Relaxed structures: Fm-3m NbC(100) on Pmmn CuTe(001)

5 cells of NbC(100) on 4 of CuTe(001), with [011] along [100]; the film is strained by +1.0% and +0.7% in the plane and +0.0% along its normal. The learned potential PET-MAD placed the film on the substrate, for up to three pairs of terminations. DFT then relaxed up to 6 Å on each side of the interface, with the rest of the substrate held and the rest of the film rigid, and the same atoms of each slab alone.

The interface (30 C, 16 Cu, 30 Nb and 16 Te atoms), relaxed in r2SCAN+rVV10:
92
Lattice="3.1949 0 0 0 15.9377 0 0 0 38.4" pbc="T T F"
Te 1.595 3.972 6.767
Te 1.595 7.956 6.767
Te 1.595 11.94 6.767
Te 1.595 15.925 6.767
Cu 1.599 1.978 8.43
Cu 1.599 5.963 8.43
Cu 1.599 9.947 8.43
Cu 1.599 13.932 8.43
Cu 0.006 3.976 8.949
Cu 0.006 7.96 8.949
Cu 0.006 11.945 8.949
Cu 0.006 15.929 8.949
Te 3.192 1.985 10.602
Te 3.192 5.969 10.602
Te 3.192 9.953 10.602
Te 3.192 13.938 10.602
Te 1.592 3.976 13.739
Te 1.592 7.975 13.8
Te 1.592 15.914 13.812
Te 1.591 11.949 13.921
Cu 1.591 1.998 15.376
Cu 1.591 5.957 15.37
Cu 1.591 9.927 15.497
Cu 1.591 13.963 15.51
Cu 3.189 3.979 15.897
Cu 3.189 0.025 15.97
Cu 3.189 7.93 15.959
Cu 3.188 11.944 16.081
Te 3.189 2.049 17.591
Te 3.189 5.915 17.586
Te 3.189 9.861 17.691
Te 3.189 14.023 17.703
C 1.592 4.014 20.547
C 1.591 0.805 20.569
C 1.591 7.224 20.565
C 1.591 10.413 20.632
C 1.591 13.557 20.639
Nb 3.189 2.408 20.663
Nb 3.189 5.62 20.661
Nb 3.188 8.818 20.7
Nb 3.189 11.985 20.745
Nb 3.188 15.15 20.704
Nb 1.592 0.826 22.829
C 3.188 2.421 22.785
Nb 1.591 4.014 22.812
C 3.188 5.608 22.785
Nb 1.592 7.205 22.826
C 3.189 8.786 22.805
C 3.188 11.983 22.818
C 3.189 15.18 22.807
Nb 1.591 10.365 22.866
Nb 1.591 13.6 22.868
Nb 3.186 2.433 25.004
Nb 3.186 5.599 25.003
Nb 3.185 8.794 25.015
Nb 3.186 11.983 25.026
Nb 3.185 15.173 25.016
C 1.589 0.833 25.064
C 1.59 4.016 25.056
C 1.589 7.198 25.062
C 1.589 10.391 25.08
C 1.589 13.575 25.082
Nb 1.595 0.828 27.278
C 3.193 2.422 27.278
Nb 1.595 4.015 27.278
C 3.193 5.609 27.278
Nb 1.595 7.203 27.278
C 3.193 8.797 27.278
Nb 1.595 10.391 27.278
C 3.193 11.984 27.278
Nb 1.595 13.578 27.278
C 3.193 15.172 27.278
C 1.598 0.828 29.529
Nb 0.001 2.422 29.471
C 1.598 4.015 29.529
Nb 0.001 5.609 29.471
C 1.598 7.203 29.529
Nb 0.001 8.797 29.471
C 1.598 10.39 29.529
Nb 0.001 11.984 29.471
C 1.598 13.578 29.529
Nb 0.001 15.172 29.471
Nb 1.6 0.831 31.586
Nb 1.6 4.018 31.586
Nb 1.6 7.206 31.586
Nb 1.6 10.393 31.586
Nb 1.6 13.581 31.586
C 0.002 2.421 31.796
C 0.002 5.609 31.796
C 0.002 8.797 31.796
C 0.002 11.984 31.796
C 0.002 15.172 31.796

The strained slab of Fm-3m NbC(100) alone (30 C and 30 Nb atoms), relaxed in r2SCAN+rVV10:
60
Lattice="3.1949 0 0 0 15.9377 0 0 0 25.6" pbc="T T F"
C 1.586 0.831 7.198
C 1.586 4.018 7.198
C 1.586 7.206 7.198
C 1.586 10.394 7.197
C 1.586 13.581 7.197
Nb 3.183 2.425 7.376
Nb 3.183 5.612 7.376
Nb 3.183 8.8 7.376
Nb 3.183 11.987 7.376
Nb 3.183 15.175 7.376
C 3.183 2.425 9.438
C 3.183 5.612 9.438
C 3.183 8.8 9.438
C 3.183 11.988 9.438
C 3.183 15.175 9.438
Nb 1.585 0.831 9.505
Nb 1.586 4.019 9.505
Nb 1.585 7.206 9.505
Nb 1.586 10.394 9.505
Nb 1.586 13.581 9.505
C 1.585 0.831 11.713
Nb 3.182 2.425 11.662
C 1.585 4.019 11.713
Nb 3.182 5.613 11.662
C 1.585 7.207 11.713
Nb 3.182 8.8 11.662
C 1.585 10.394 11.713
Nb 3.182 11.988 11.662
C 1.585 13.582 11.713
Nb 3.182 15.175 11.662
Nb 1.585 0.831 13.925
C 3.183 2.425 13.925
Nb 1.585 4.019 13.925
C 3.183 5.613 13.925
Nb 1.585 7.206 13.925
C 3.183 8.8 13.925
Nb 1.585 10.394 13.925
C 3.183 11.988 13.925
Nb 1.585 13.581 13.925
C 3.183 15.175 13.925
Nb 3.185 2.425 16.117
Nb 3.185 5.613 16.117
Nb 3.185 8.8 16.117
Nb 3.185 11.988 16.117
Nb 3.185 15.175 16.117
C 1.588 0.831 16.175
C 1.588 4.018 16.175
C 1.588 7.206 16.175
C 1.588 10.393 16.175
C 1.588 13.581 16.175
Nb 1.589 0.834 18.232
Nb 1.589 4.021 18.232
Nb 1.589 7.209 18.232
Nb 1.589 10.397 18.232
Nb 1.589 13.584 18.232
C 3.187 2.425 18.442
C 3.187 5.612 18.442
C 3.187 8.8 18.442
C 3.187 11.988 18.442
C 3.187 15.175 18.442
